Relaxed structures from a DFT study of gaseous CrO2H(OiPr); name: hydrido(isopropoxo)dioxochromium

They can include metastable forms and fragments. An ion may have rearranged or come apart. Learned potentials proposed many of the starting structures.

The neutral form of Cr(O)2H(OiPr) (3 C, 1 Cr, 8 H and 3 O atoms, singlet), relaxed in ωB97X-D3(BJ):
15
pbc="F F F"
Cr 0.268 -2.078 -0.18
O 0.676 -3.195 -1.166
O 1.306 -1.846 0.943
H -0.874 -2.764 0.619
C 0.959 1.265 -0.629
C -0.436 0.681 -0.46
C -0.967 0.779 0.963
O -0.426 -0.695 -0.897
H 1.308 1.144 -1.665
H 1.669 0.763 0.048
H 0.948 2.339 -0.387
H -1.133 1.18 -1.154
H -1.956 0.304 1.041
H -1.065 1.836 1.255
H -0.278 0.287 1.667

The cation of Cr(O)2H(OiPr) (3 C, 1 Cr, 8 H and 3 O atoms, charge +1, doublet), relaxed in ωB97X-D3(BJ):
15
pbc="F F F"
Cr -1.272 -1.628 -0.538
O -2.767 -2.309 -0.116
O -0.139 -2.522 -0.998
H -3.097 -3.224 -0.086
C 0.088 2 -0.178
C 0.3 0.675 0.534
C 1.6 -0.03 0.221
O -0.841 -0.183 0.138
H -0.898 2.427 0.054
H 0.194 1.884 -1.267
H 0.858 2.704 0.171
H 0.143 0.786 1.619
H 1.676 -0.997 0.741
H 2.433 0.6 0.567
H 1.722 -0.183 -0.863

The anion of Cr(O)2H(OiPr) (3 C, 1 Cr, 8 H and 3 O atoms, charge -1, doublet), relaxed in ωB97X-D3(BJ):
15
pbc="F F F"
Cr -1.817 0.595 -1.43
O -1.325 2.099 -1.58
O -2.702 -0.116 -2.539
H -2.78 0.65 -0.17
C 0.679 -1.439 1.101
C 0.198 -0.156 0.418
C 1.365 0.774 0.075
O -0.513 -0.504 -0.74
H -0.182 -2.08 1.347
H 1.237 -1.22 2.029
H 1.338 -2 0.417
H -0.463 0.382 1.13
H 1.918 1.082 0.981
H 0.981 1.672 -0.433
H 2.065 0.261 -0.608

The neutral form of Cr(O)H(OiPr) (3 C, 1 Cr, 8 H and 2 O atoms, triplet), relaxed in ωB97X-D3(BJ):
14
pbc="F F F"
Cr -1.766 -1.599 0.002
O -2.229 -1.692 -1.468
H -2.661 -2.577 0.918
C -0.17 1.569 0.008
C 0.466 0.308 0.58
C 1.544 -0.274 -0.327
O -0.54 -0.671 0.811
H 0.584 2.361 -0.12
H -0.957 1.944 0.679
H -0.618 1.356 -0.977
H 0.904 0.535 1.568
H 1.119 -0.513 -1.317
H 2.364 0.447 -0.468
H 1.96 -1.195 0.108

The cation of Cr(O)H(OiPr) (3 C, 1 Cr, 8 H and 2 O atoms, charge +1, doublet), relaxed in ωB97X-D3(BJ):
14
pbc="F F F"
Cr -0.873 0.435 -2.309
O -1.273 1.845 -1.955
H 0.577 0.747 -2.717
C 1.337 -0.766 0.452
C -0.173 -0.659 0.381
C -0.778 0.518 1.113
O -0.538 -0.566 -1.054
H 1.627 -0.935 1.5
H 1.813 0.166 0.11
H 1.708 -1.611 -0.146
H -0.653 -1.607 0.674
H -0.578 0.404 2.189
H -0.325 1.467 0.785
H -1.869 0.563 0.978

The anion of Cr(O)H(OiPr) (3 C, 1 Cr, 8 H and 2 O atoms, charge -1, quartet), relaxed in ωB97X-D3(BJ):
14
pbc="F F F"
Cr -1.713 -1.548 0.032
O -2.577 -1.038 -1.25
H -1.634 -3.237 0.276
C -0.109 1.629 -0.082
C 0.384 0.384 0.665
C 1.353 -0.426 -0.207
O -0.694 -0.386 1.098
H 0.729 2.273 -0.408
H -0.775 2.217 0.569
H -0.692 1.319 -0.966
H 0.954 0.728 1.56
H 0.849 -0.745 -1.137
H 2.247 0.163 -0.481
H 1.676 -1.332 0.33

The neutral form of CrO2(OiPr) (3 C, 1 Cr, 7 H and 3 O atoms, doublet), relaxed in ωB97X-D3(BJ):
14
pbc="F F F"
Cr -2.092 0.303 -0.914
O -3.189 0.015 -1.985
O -2.56 0.84 0.476
C 1.05 1.144 0.143
C 0.703 -0.255 -0.348
C 0.451 -1.24 0.785
O -0.46 -0.198 -1.188
H 1.19 1.829 -0.707
H 0.246 1.534 0.788
H 1.983 1.123 0.726
H 1.512 -0.634 -0.995
H 1.359 -1.363 1.395
H -0.358 -0.872 1.438
H 0.165 -2.225 0.386

The cation of CrO2(OiPr) (3 C, 1 Cr, 7 H and 3 O atoms, charge +1, singlet), relaxed in ωB97X-D3(BJ):
14
pbc="F F F"
Cr -0.254 -1.581 1.717
O -0.378 -2.904 0.972
O 1.076 -1.534 2.459
C 1.077 -0.007 -1.049
C -0.126 0.508 -0.352
C -0.822 1.729 -0.809
O -0.573 -0.089 0.663
H 1.945 0.501 -0.586
H 1.071 0.267 -2.113
H 1.2 -1.092 -0.917
H -1.215 -1.849 2.906
H -0.094 2.482 -1.149
H -1.497 2.129 -0.043
H -1.412 1.441 -1.7

The anion of CrO2(OiPr) (3 C, 1 Cr, 7 H and 3 O atoms, charge -1, triplet), relaxed in ωB97X-D3(BJ):
14
pbc="F F F"
Cr -2.135 0.216 -0.854
O -3.258 -0.468 -1.785
O -2.377 1.115 0.466
C 1.067 1.158 0.207
C 0.706 -0.2 -0.404
C 0.39 -1.226 0.692
O -0.342 -0.078 -1.319
H 1.326 1.871 -0.593
H 0.195 1.556 0.752
H 1.925 1.08 0.9
H 1.597 -0.572 -0.959
H 1.254 -1.386 1.362
H -0.462 -0.873 1.299
H 0.114 -2.191 0.236
